Relaxed point defects in ReTa4 (I4/m)

Each is one defect in a periodic cell, named by the atoms that it adds and removes. Nearby atoms may have rearranged, and its site needn't be the most stable one. Unless it was free, the lattice is the bulk crystal's, which may come from another functional.

One Ta vacancy (Re12Ta47), relaxed in r2SCAN:
59
Lattice="-7.3539 7.3539 0 7.3539 0 9.575 14.7078 14.7078 19.1499" pbc="T T T"
Ta -0.677 2.176 1.584
Ta 1.613 3.006 3.174
Ta -1.524 4.374 3.19
Re 3.678 3.677 4.795
Ta 0.708 5.199 4.779
Ta -2.145 6.656 4.789
Ta 4.378 1.523 6.394
Ta 2.978 5.841 6.388
Re 0.002 7.358 6.384
Re 3.673 3.68 7.977
Ta 5.204 6.664 7.981
Ta 2.137 8.101 7.996
Ta -0.68 9.525 7.994
Ta 5.801 4.386 9.574
Ta 2.969 5.848 9.575
Ta 4.337 8.97 9.625
Re 1.445 10.306 9.557
Re 0.011 14.678 9.567
Ta 8.035 5.146 11.131
Ta 2.111 8.078 11.141
Ta 5.201 6.677 11.168
Ta 6.697 9.466 11.165
Ta 4.355 8.933 12.74
Ta 8.893 10.335 12.75
Ta 5.759 11.7 12.712
Ta 3.006 13.121 12.743
Re 7.361 7.337 12.766
Ta 6.647 9.501 14.34
Ta 9.505 8.047 14.357
Re 11.031 11.033 14.37
Ta 8.047 12.562 14.354
Ta 5.208 14.005 14.355
Ta 8.876 10.333 15.915
Ta 11.723 8.882 15.969
Ta 5.834 11.729 15.953
Ta 10.331 13.177 15.967
Re 7.354 14.702 15.961
Re 10.99 11.013 17.564
Ta 8.066 12.506 17.575
Ta 12.548 13.995 17.566
Ta 9.5 15.383 17.56
Ta 6.641 16.855 17.568
Re 14.697 14.704 19.141
Ta 11.729 16.241 19.148
Ta 8.887 17.684 19.147
Ta 13.123 11.701 19.179
Ta 10.362 13.075 19.199
Ta 15.389 12.566 20.74
Ta 12.582 14.048 20.746
Ta 9.51 15.363 20.741
Re 11.029 18.391 20.747
Re 14.711 14.72 22.343
Ta 11.731 16.244 22.341
Ta 10.332 20.541 22.336
Ta 16.858 15.415 23.929
Ta 14.015 16.856 23.946
Ta 16.235 17.687 25.546
Ta 13.188 19.083 25.54
Ta 15.403 19.923 27.13

One Re vacancy (Re11Ta48), relaxed in r2SCAN:
59
Lattice="-7.3539 7.3539 0 7.3539 0 9.575 14.7078 14.7078 19.1499" pbc="T T T"
Ta -0.671 2.087 1.557
Ta 1.527 2.97 3.182
Ta -1.527 4.372 3.193
Re 3.677 3.677 4.787
Ta 0.698 5.198 4.792
Ta -2.156 6.656 4.792
Ta 4.384 1.527 6.393
Ta 2.97 5.827 6.393
Re 0 7.354 6.377
Re 3.677 3.677 7.971
Ta 5.211 6.655 7.976
Ta 2.087 8.025 8.018
Ta -0.671 9.441 8.018
Ta 5.836 4.355 9.575
Ta 3.019 5.798 9.575
Re 7.354 7.354 9.575
Ta 4.355 8.872 9.575
Ta 1.556 10.373 9.575
Ta 2.087 8.025 11.132
Ta 8.053 5.211 11.174
Ta 5.211 6.655 11.174
Ta 6.655 9.497 11.174
Re 3.677 11.031 11.179
Re 7.354 7.354 12.772
Ta 4.372 8.881 12.768
Ta 8.881 10.336 12.768
Ta 5.827 11.738 12.757
Ta 2.982 13.181 12.768
Ta 9.51 8.052 14.367
Ta 6.656 9.51 14.367
Re 11.031 11.031 14.362
Ta 8.052 12.552 14.357
Ta 5.198 14.01 14.357
Ta 11.726 8.881 15.957
Ta 8.881 10.323 15.968
Ta 5.827 11.726 15.957
Ta 10.336 13.181 15.957
Re 7.354 14.708 15.952
Re 11.031 11.031 17.546
Ta 8.053 12.565 17.551
Ta 12.621 14.037 17.593
Ta 9.497 15.407 17.551
Ta 6.655 16.851 17.551
Ta 13.152 11.689 19.15
Ta 10.353 13.19 19.15
Ta 11.689 16.264 19.15
Ta 8.872 17.706 19.15
Ta 15.379 12.621 20.707
Ta 12.621 14.037 20.707
Ta 9.497 15.407 20.749
Re 11.031 18.385 20.754
Re 14.708 14.708 22.348
Ta 11.738 16.235 22.332
Ta 10.323 20.535 22.332
Ta 16.864 15.406 23.932
Ta 14.01 16.864 23.932
Ta 16.235 17.69 25.532
Ta 13.181 19.092 25.543
Ta 15.379 19.975 27.168
